Relaxed surfaces of SrCa3C12Zr16N8 (R-3m)

Miller indices refer to the conventional cell with roughly a = 6.7 Å, c = 41.6 Å. A slab's termination, or an adsorbate's site, needn't be the most stable one. Unless it was free, the lattice is the bulk crystal's, which may come from another functional.

A (01-15) slab (36 C, 9 Ca, 24 N, 3 Sr and 48 Zr atoms), relaxed in r2SCAN with the first 40 atoms held:
120
Lattice="6.6546 0 0 3.3273 16.8765 0 0 0 27.5551" pbc="T T F"
N 6.655 6.79 12.439
N 3.327 6.807 12.484
C 3.327 0.238 12.61
C 6.655 0.238 12.61
Zr 1.664 1.908 12.598
Zr 4.99 1.908 12.598
C 3.327 3.578 12.576
C 6.655 3.58 12.587
Zr 1.669 5.256 12.574
Zr 4.986 5.256 12.574
Ca 4.991 8.677 12.61
Ca 8.318 8.677 12.61
Zr 4.996 12.098 12.645
Zr 8.313 12.098 12.645
C 3.327 13.773 12.633
C 6.655 13.775 12.643
Zr 4.991 15.445 12.622
Zr 8.318 15.445 12.622
N 6.655 10.546 12.735
N 3.327 10.564 12.781
N 1.687 5.127 14.841
N 4.967 5.127 14.841
Zr 3.327 0.269 14.966
Zr 6.655 0.266 14.965
C 1.658 1.932 14.954
C 4.997 1.932 14.954
Zr 3.327 3.626 14.955
Zr 6.655 3.61 14.951
Ca 3.327 7.037 14.979
Sr 6.655 7.037 14.979
Zr 3.327 10.447 15.003
Zr 6.655 10.463 15.007
C 4.997 12.141 15.004
C 8.312 12.141 15.004
Zr 3.327 13.805 14.992
Zr 6.655 13.807 14.993
C 4.991 15.475 14.979
C 8.318 15.475 14.979
N 4.967 8.947 15.116
N 8.342 8.947 15.116
N 3.327 9.979 7.758
Ca 5.001 12 7.78
Ca 8.308 12 7.78
C 6.655 0.194 7.941
C 3.327 3.503 7.9
C 6.655 3.505 7.915
Zr 1.664 5.215 7.944
Zr 4.991 5.215 7.944
C 3.327 6.8 7.91
C 6.655 6.81 7.873
N 6.655 10.021 7.86
C 3.327 0.195 7.951
Zr 1.664 1.858 7.974
Zr 4.991 1.858 7.974
Zr 4.999 8.583 7.956
Zr 8.31 8.583 7.956
N 3.327 13.869 8.034
N 6.655 13.873 8.02
Zr 4.991 15.397 8.041
Zr 8.318 15.397 8.041
N 5.014 8.43 10.077
N 8.295 8.43 10.077
C 1.663 1.891 10.224
C 4.991 1.891 10.224
Zr 3.327 3.545 10.248
Zr 6.655 3.547 10.247
C 1.667 5.233 10.198
C 4.987 5.233 10.198
Zr 3.327 6.881 10.228
Zr 6.655 6.894 10.237
Sr 3.327 10.354 10.243
Ca 6.655 10.354 10.246
C 4.987 15.422 10.243
C 8.322 15.422 10.243
Zr 3.327 0.219 10.286
Zr 6.655 0.223 10.288
Zr 3.327 13.725 10.268
Zr 6.655 13.708 10.267
N 5.017 12.233 10.357
N 8.292 12.233 10.357
N 3.327 3.507 17.226
C 3.327 0.297 17.345
C 6.655 0.293 17.34
Zr 1.671 2.005 17.327
Zr 4.984 2.005 17.327
N 6.655 3.522 17.252
Zr 4.99 12.164 17.336
Zr 8.319 12.164 17.336
Zr 4.989 15.488 17.296
Zr 8.32 15.488 17.296
Ca 1.678 5.348 17.356
Ca 4.976 5.348 17.356
Zr 4.988 8.83 17.354
Zr 8.321 8.83 17.354
C 3.327 10.475 17.395
C 6.655 10.472 17.385
C 3.327 13.818 17.361
C 6.655 13.818 17.362
N 3.327 7.247 17.483
N 6.655 7.256 17.529
Zr 3.327 0.287 19.536
Zr 6.655 0.305 19.542
N 1.643 1.8 19.562
N 5.011 1.8 19.562
Zr 3.327 7.137 19.593
Zr 6.655 7.124 19.618
Zr 3.327 10.496 19.64
Zr 6.655 10.493 19.64
Zr 3.327 13.847 19.611
Zr 6.655 13.843 19.609
C 4.995 15.496 19.638
C 8.314 15.496 19.638
Ca 6.655 3.716 19.733
C 4.988 8.905 19.68
C 8.321 8.905 19.68
C 4.991 12.198 19.678
C 8.318 12.198 19.678
N 1.658 5.723 19.751
N 4.996 5.723 19.751
Sr 3.327 3.726 20.075

A (01-18) slab (36 C, 9 Ca, 24 N, 3 Sr and 48 Zr atoms), relaxed in r2SCAN with the first 52 atoms held:
120
Lattice="6.6546 0 0 0 20.706 0 0 0 27.7966" pbc="T T F"
N 0 15.407 11.61
N 3.327 15.4 11.562
C 1.67 6.507 11.751
C 4.985 6.507 11.751
Zr 1.669 16.931 11.829
Zr 4.986 16.931 11.829
Zr 3.327 8.142 12.132
Zr 0 8.156 12.139
C 0 18.565 12.201
C 3.327 18.565 12.211
N 1.64 9.643 12.372
N 5.015 9.643 12.372
Zr 1.664 20.195 12.573
Zr 4.99 20.195 12.573
C 0 1.118 12.943
C 3.327 1.118 12.943
Ca 0 11.471 12.943
Sr 3.327 11.471 12.943
Zr 1.664 2.746 13.313
Zr 4.99 2.746 13.313
N 1.64 13.299 13.514
N 5.015 13.299 13.514
C 0 4.376 13.685
C 3.327 4.376 13.675
Zr 0 14.785 13.747
Zr 3.327 14.8 13.754
Zr 1.669 6.01 14.057
Zr 4.986 6.01 14.057
C 1.67 16.434 14.135
C 4.985 16.434 14.135
N 0 7.534 14.276
N 3.327 7.541 14.324
Zr 0 18.056 14.504
Zr 3.327 18.058 14.506
Ca 1.664 9.332 14.874
Ca 4.991 9.332 14.874
C 1.664 19.685 14.874
C 4.991 19.685 14.874
Zr 0 0.606 15.243
Zr 3.327 0.608 15.244
N 0 11.123 15.424
N 3.327 11.13 15.473
C 1.658 2.23 15.613
C 4.997 2.23 15.613
Zr 1.658 12.654 15.692
Zr 4.996 12.654 15.692
Zr 0 3.864 15.994
Zr 3.327 3.879 16.001
C 0 14.288 16.073
C 3.327 14.288 16.063
N 1.687 5.365 16.234
N 4.967 5.365 16.234
Sr 0 17.471 7.551
N 0 19.859 7.88
N 3.327 19.966 7.867
Zr 1.659 0.496 8.105
Zr 4.995 0.496 8.105
C 0 2.235 8.428
C 3.327 2.245 8.439
Zr 1.665 3.767 8.803
Zr 4.989 3.767 8.803
C 0 5.419 9.141
C 3.327 5.421 9.13
Ca 3.327 16.054 9.157
Zr 1.665 7.021 9.542
Zr 4.99 7.021 9.542
N 1.681 17.586 9.629
N 4.973 17.586 9.629
Zr 3.327 19.091 9.816
C 0 8.621 9.853
C 3.327 8.602 9.887
Zr 0 19.121 9.994
C 1.658 0.031 10.285
C 4.997 0.031 10.285
Zr 1.656 10.282 10.314
Zr 4.998 10.282 10.314
N 3.327 11.715 10.456
N 0 11.716 10.588
Zr 0 1.658 10.693
Zr 3.327 1.651 10.688
C 1.663 3.276 11.009
C 4.991 3.276 11.009
Ca 1.615 13.599 11.005
Ca 5.04 13.599 11.005
Zr 0 4.889 11.412
Zr 3.327 4.887 11.414
Zr 1.663 15.913 16.4
Zr 4.992 15.913 16.4
Ca 3.327 7.263 16.774
C 0 17.523 16.798
C 3.327 17.524 16.809
Sr 0 7.235 16.988
Zr 1.664 19.144 17.133
Zr 4.99 19.144 17.133
N 1.676 9.142 17.253
N 4.979 9.142 17.253
C 0 0.067 17.539
C 3.327 0.067 17.534
Zr 0 10.549 17.477
Zr 3.327 10.529 17.499
C 1.66 12.207 17.939
C 4.995 12.207 17.939
Zr 1.664 1.661 17.986
Zr 4.991 1.661 17.986
N 0 3.281 18.139
N 3.327 3.262 18.141
Zr 0 13.785 18.274
Zr 3.327 13.782 18.279
C 1.665 15.375 18.679
C 4.99 15.375 18.679
Ca 1.678 4.665 18.779
Ca 4.977 4.665 18.779
Zr 0 17.021 19.015
Zr 3.327 17.02 19.008
C 1.662 18.525 19.377
C 4.993 18.525 19.377
Zr 0 20.272 19.733
Zr 3.327 20.27 19.737
N 1.666 0.812 19.903
N 4.989 0.812 19.903
